Relaxed structures from a DFT study of these cases:
- trimethylaluminium adsorbed on methylated amorphous SiO2 (a model of SiOCH), with 2.8 Si-CH3 and 1.4 OH per nm²
- the reaction O-H* + AlMe3 → O-AlMe2* + CH4 (AlMe3 = trimethylaluminium) on methylated amorphous SiO2 (a model of SiOCH), with 2.8 Si-CH3 and 1.4 OH per nm²

They can include metastable forms and reference structures, such as a clean host or a free molecule. Learned potentials proposed many of the starting structures, and made any amorphous part.

A slab (AlC6H25O56Si29), relaxed in r2SCAN+rVV10 with the first 34 atoms held:
117
Lattice="12.0481 0 0 -0.1842 12.0409 0 0 0 30" pbc="T T F"
H 6.495 8.504 6
H 1.397 2.37 6.221
H 5.891 4.253 6.189
H 11.44 11.547 6.236
O 0.269 11.59 6.618
O 0.771 2.226 6.933
O 8.161 3.645 7.092
H 10.634 4.226 7.212
Si 6.606 3.958 7.436
Si 6.571 8.685 7.449
Si 0.771 0.764 7.654
O 7.192 10.182 7.744
H 2.94 4.14 7.884
Si 9.444 3.98 8.027
O 5.941 2.668 8.148
O 7.549 7.546 8.092
O 5.076 8.57 8.086
O 2.237 0.405 8.21
O 6.488 5.182 8.481
O 9.145 0.083 8.704
O 11.695 0.874 8.784
O 9.067 5.368 8.81
O 3.884 10.753 8.875
O 9.703 2.679 8.951
Si 7.654 6.183 8.968
Si 7.948 10.878 9
Si 3.326 0.06 9.346
Si 10.2 1.178 9.301
Si 4.285 9.267 9.312
O 8.806 9.659 9.647
O 2.968 8.441 9.835
O 6.863 11.426 10.101
O 5.329 9.28 10.562
O 2.308 11.819 10.685
Si 3.018 4.299 9.329
O 3.019 5.894 9.464
O 4.473 1.164 9.661
Si 5.367 2.514 9.67
O 4.384 3.744 9.99
O 1.802 3.602 10.146
O 7.307 6.461 10.517
Si 2.852 7.022 10.577
O 6.533 2.625 10.812
O 10.324 1.088 10.903
Si 9.201 9.484 11.214
O 1.408 6.785 11.281
O 11.722 3.267 11.528
O 10.675 10.034 11.494
O 4.135 7.032 11.583
Si 1.292 3.315 11.658
O 9.02 7.968 11.717
Si 7.09 11.467 11.715
Si 10.463 2.338 11.922
O 9.035 3.159 11.863
Si 4.969 8.401 11.918
Si 7.577 2.41 12.037
Si 7.676 7.092 11.951
Si 2.002 0.291 12.132
O 7.934 0.846 12.061
O 8.168 10.347 12.097
O 1.957 1.927 12.206
O 0.316 11.824 12.342
O 6.409 7.962 12.517
O 1.682 4.57 12.642
Si 1.158 6.12 12.745
O 5.859 11.271 12.744
Si 11.423 10.61 12.805
O 3.979 9.247 12.871
O 8.009 5.968 13.038
O 11.697 6.123 13.35
O 0.248 9.349 13.317
O 2.737 11.615 13.259
O 10.761 1.832 13.409
O 7.077 2.757 13.541
H 9.189 3.876 13.738
O 1.93 7.172 13.732
O 10.4 11.256 13.899
Si 3.354 10.279 13.957
Si 1.133 8.472 14.354
Si 5.963 11.249 14.411
Si 10.343 0.722 14.52
O 9.169 4.272 14.62
Si 8.503 5.767 14.578
H 7.059 9.115 14.698
H 8.273 10.389 14.721
O 8.785 1.018 14.84
O 6.23 0.728 14.934
Si 7.387 1.862 14.912
H 2.015 2.4 14.852
Si 11.309 6.463 14.931
O 2.262 9.497 14.88
O 9.721 6.788 14.975
C 7.269 10.127 15.046
O 4.526 10.722 14.951
H 6.228 5.475 15.43
O 0.082 7.817 15.4
H 11.343 4.15 15.676
C 7.103 6.052 15.73
H 6.832 7.109 15.708
O 11.244 0.918 15.815
H 2.731 1.164 15.864
C 2.112 2.067 15.889
H 0.874 4.938 15.957
C 11.838 5.062 16.015
H 7.238 10.13 16.138
H 2.684 2.826 16.429
C 7.235 2.772 16.497
H 6.32 3.363 16.532
Al 0.391 1.734 16.723
H 8.085 3.415 16.703
H 7.355 5.797 16.76
H 11.573 5.244 17.058
H 7.167 2.017 17.284
C 11.963 2.115 18.564
H 10.958 2.54 18.636
H 0.607 2.802 19.056
H 11.947 1.194 19.155

A slab (AlC7H29O56Si29), relaxed in r2SCAN+rVV10 with the first 34 atoms held:
122
Lattice="12.0481 0 0 -0.1842 12.0409 0 0 0 30" pbc="T T F"
H 6.495 8.504 6
H 1.397 2.37 6.221
H 5.891 4.253 6.189
H 11.44 11.547 6.235
O 0.269 11.591 6.618
O 0.771 2.226 6.933
O 8.161 3.645 7.092
H 10.633 4.226 7.212
Si 6.606 3.958 7.436
Si 6.571 8.685 7.449
Si 0.771 0.764 7.654
O 7.192 10.182 7.744
H 2.94 4.14 7.884
Si 9.444 3.98 8.027
O 5.941 2.668 8.148
O 7.549 7.546 8.092
O 5.076 8.57 8.086
O 2.237 0.405 8.21
O 6.488 5.182 8.481
O 9.145 0.083 8.704
O 11.695 0.874 8.784
O 9.067 5.368 8.81
O 3.884 10.753 8.875
O 9.703 2.679 8.951
Si 7.654 6.183 8.968
Si 7.948 10.878 9.001
Si 3.326 0.06 9.346
Si 10.2 1.178 9.301
Si 4.285 9.267 9.312
O 8.806 9.659 9.647
O 2.968 8.441 9.835
O 6.863 11.426 10.101
O 5.329 9.28 10.562
O 2.308 11.819 10.685
Si 3.02 4.3 9.331
O 3.012 5.893 9.471
O 4.471 1.165 9.662
Si 5.369 2.512 9.671
O 4.389 3.747 9.99
O 1.808 3.595 10.151
O 7.308 6.46 10.517
Si 2.848 7.025 10.583
O 6.536 2.612 10.816
O 10.329 1.091 10.903
Si 9.199 9.476 11.211
O 1.406 6.793 11.293
O 11.727 3.273 11.536
O 10.679 10.028 11.471
O 4.134 7.034 11.584
Si 1.301 3.323 11.666
O 9.018 7.964 11.719
Si 7.093 11.465 11.716
Si 10.467 2.347 11.913
O 9.036 3.156 11.869
Si 4.966 8.404 11.92
Si 7.578 2.404 12.046
Si 7.673 7.086 11.956
Si 2.007 0.296 12.131
O 7.947 0.84 12.075
O 8.179 10.35 12.096
O 1.956 1.93 12.217
O 0.316 11.832 12.341
O 6.407 7.965 12.513
O 1.688 4.578 12.644
O 5.861 11.266 12.739
Si 1.157 6.126 12.76
Si 11.437 10.596 12.773
O 3.972 9.255 12.863
O 7.997 5.962 13.043
O 0.269 9.352 13.288
O 2.733 11.625 13.265
O 10.771 1.818 13.401
O 11.699 6.128 13.363
O 7.078 2.749 13.548
O 1.933 7.178 13.743
H 9.205 3.902 13.751
O 10.404 11.244 13.875
Si 3.354 10.284 13.959
Si 1.133 8.479 14.355
Si 5.973 11.227 14.409
Si 10.296 0.7 14.457
O 9.154 4.28 14.639
Si 8.495 5.779 14.59
H 7.07 9.091 14.609
H 8.277 10.36 14.755
O 6.259 0.704 14.931
O 8.805 1.055 14.896
Si 7.371 1.876 14.936
Si 11.299 6.483 14.947
O 2.255 9.513 14.878
O 4.531 10.718 14.946
O 9.709 6.813 14.951
C 7.262 10.081 15.024
O 0.057 7.861 15.386
H 6.235 5.461 15.475
H 0.126 0.655 15.719
C 7.099 6.069 15.743
H 6.802 7.119 15.69
O 11.24 0.878 15.811
H 11.441 4.168 15.762
H 0.88 5.083 16.089
C 11.837 5.135 16.071
H 7.197 10.025 16.112
C 7.163 2.787 16.506
H 6.188 3.276 16.541
H 7.94 3.518 16.697
H 7.369 5.858 16.778
H 11.502 5.323 17.093
H 9.485 10.496 17.158
H 7.188 2.045 17.308
H 8.316 11.762 17.536
H 9.95 3.004 17.649
H 0.724 11.033 17.551
H 1.499 0.643 17.776
Al 10.933 0.622 17.814
C 9.286 11.344 17.822
C 0.534 11.974 18.082
C 10.536 2.46 18.398
H 11.443 3.045 18.575
H 9.155 10.92 18.824
H 0.736 11.763 19.137
H 9.954 2.485 19.325
